Relaxed structures: Fm-3m Pt(100) on Pm-3m HoTl(100)

9 cells of Pt(100) on 5 of HoTl(100), with [01-1] along [012]; the film is strained by −0.1% and −0.1% in the plane and +0.2% along its normal. The learned potential PET-MAD placed the film on the substrate, for up to three pairs of terminations. DFT then relaxed up to 6 Å on each side of the interface, with the rest of the substrate held and the rest of the film rigid, and the same atoms of each slab alone.

The interface (Ho20Pt54Tl20), relaxed in r2SCAN+rVV10:
94
Lattice="3.7311 7.4621 0 -7.4621 3.7311 0 0 0 38.4" pbc="T T F"
Tl -1.864 1.862 6.577
Tl -5.595 5.593 6.577
Tl -1.864 5.593 6.577
Tl 1.867 5.593 6.577
Tl -1.864 9.324 6.577
Ho 0.001 0 8.309
Ho -3.73 3.731 8.309
Ho 0.001 3.731 8.309
Ho -3.73 7.462 8.309
Ho 0.001 7.462 8.309
Tl -1.859 1.87 10.162
Tl -5.59 5.601 10.162
Tl -1.859 5.601 10.162
Tl 1.873 5.601 10.162
Tl -1.859 9.332 10.162
Ho 0 0 12.105
Ho -3.731 3.731 12.105
Ho 0 3.731 12.105
Ho -3.731 7.462 12.105
Ho 0 7.462 12.105
Tl -1.866 1.865 13.97
Tl -5.597 5.597 13.97
Tl -1.866 5.597 13.97
Tl 1.865 5.597 13.97
Tl -1.866 9.328 13.97
Ho -3.721 3.692 15.75
Ho -0.022 3.712 15.888
Ho -3.688 7.497 15.9
Ho 0.012 7.44 15.952
Ho 3.667 7.459 15.959
Tl -5.525 5.545 17.511
Tl -1.947 5.482 17.622
Tl 1.84 5.493 17.738
Tl -1.757 9.419 17.695
Tl -1.995 1.964 17.799
Ho -3.935 4.009 19.777
Ho -3.406 7.816 19.836
Ho 0.529 3.248 19.861
Ho -0.237 6.771 19.897
Ho 3.252 7.527 19.868
Pt -2.494 5.847 21.604
Pt -6.078 4.654 21.678
Pt -1.192 2.216 21.753
Pt -1.219 8.448 21.787
Pt 0.009 4.797 21.944
Pt -4.985 7.115 21.876
Pt -3.654 9.618 21.937
Pt 1.381 7.218 21.958
Pt -3.654 3.378 22.229
Pt -0.505 0.366 23.93
Pt 0.653 2.793 23.896
Pt -4.317 5.333 23.946
Pt 1.923 5.293 23.916
Pt -0.613 6.594 23.92
Pt -3.044 7.735 23.896
Pt -3.007 1.512 23.996
Pt -1.767 4.099 23.96
Pt -1.848 10.248 23.976
Pt -1.173 2.201 25.925
Pt -3.667 3.431 25.902
Pt -6.149 4.678 25.924
Pt 0.067 4.694 25.894
Pt -2.438 5.922 25.921
Pt -4.929 7.172 25.885
Pt 1.318 7.151 25.912
Pt -1.188 8.409 25.926
Pt -3.681 9.64 25.896
Pt -0.561 0.326 27.846
Pt -3.048 1.569 27.846
Pt -5.535 2.813 27.846
Pt 0.683 2.813 27.846
Pt -1.804 4.057 27.846
Pt -4.292 5.301 27.846
Pt 1.927 5.301 27.846
Pt -0.561 6.544 27.846
Pt -3.048 7.788 27.846
Pt -1.182 2.192 29.808
Pt -3.669 3.435 29.808
Pt -6.156 4.679 29.808
Pt 0.062 4.679 29.808
Pt -2.425 5.923 29.808
Pt -4.913 7.166 29.808
Pt 1.306 7.166 29.808
Pt -1.182 8.41 29.808
Pt -3.669 9.654 29.808
Pt -0.559 0.328 31.723
Pt -3.047 1.571 31.723
Pt -5.534 2.815 31.723
Pt 0.684 2.815 31.723
Pt -1.803 4.059 31.723
Pt -4.29 5.302 31.723
Pt 1.928 5.302 31.723
Pt -0.559 6.546 31.723
Pt -3.047 7.79 31.723

The strained slab of Fm-3m Pt(100) alone (Pt54), relaxed in r2SCAN+rVV10:
54
Lattice="3.7311 7.4621 0 -7.4621 3.7311 0 0 0 23.04" pbc="T T F"
Pt -1.183 2.166 6.673
Pt -3.671 3.409 6.673
Pt -6.158 4.653 6.673
Pt 0.06 4.653 6.672
Pt -2.427 5.897 6.672
Pt -4.914 7.141 6.672
Pt 1.304 7.141 6.673
Pt -1.183 8.384 6.672
Pt -3.671 9.628 6.673
Pt -0.561 0.3 8.601
Pt -3.049 1.544 8.601
Pt -5.536 2.788 8.601
Pt 0.683 2.788 8.601
Pt -1.805 4.031 8.601
Pt -4.292 5.275 8.601
Pt 1.926 5.275 8.601
Pt -0.561 6.519 8.601
Pt -3.049 7.762 8.601
Pt -1.183 2.165 10.552
Pt -3.671 3.409 10.552
Pt -6.158 4.653 10.552
Pt 0.06 4.653 10.552
Pt -2.427 5.896 10.552
Pt -4.915 7.14 10.552
Pt 1.304 7.14 10.552
Pt -1.184 8.383 10.552
Pt -3.671 9.627 10.552
Pt -0.562 0.299 12.498
Pt -3.049 1.543 12.498
Pt -5.537 2.787 12.498
Pt 0.682 2.787 12.498
Pt -1.806 4.03 12.498
Pt -4.293 5.274 12.498
Pt 1.925 5.274 12.498
Pt -0.562 6.518 12.498
Pt -3.049 7.761 12.498
Pt -1.183 2.165 14.461
Pt -3.67 3.409 14.461
Pt -6.158 4.652 14.461
Pt 0.061 4.652 14.461
Pt -2.427 5.896 14.461
Pt -4.914 7.14 14.461
Pt 1.304 7.14 14.461
Pt -1.183 8.383 14.461
Pt -3.67 9.627 14.461
Pt -0.561 0.301 16.375
Pt -3.048 1.545 16.375
Pt -5.535 2.788 16.375
Pt 0.683 2.788 16.375
Pt -1.804 4.032 16.375
Pt -4.292 5.276 16.375
Pt 1.927 5.276 16.375
Pt -0.561 6.519 16.375
Pt -3.048 7.763 16.375
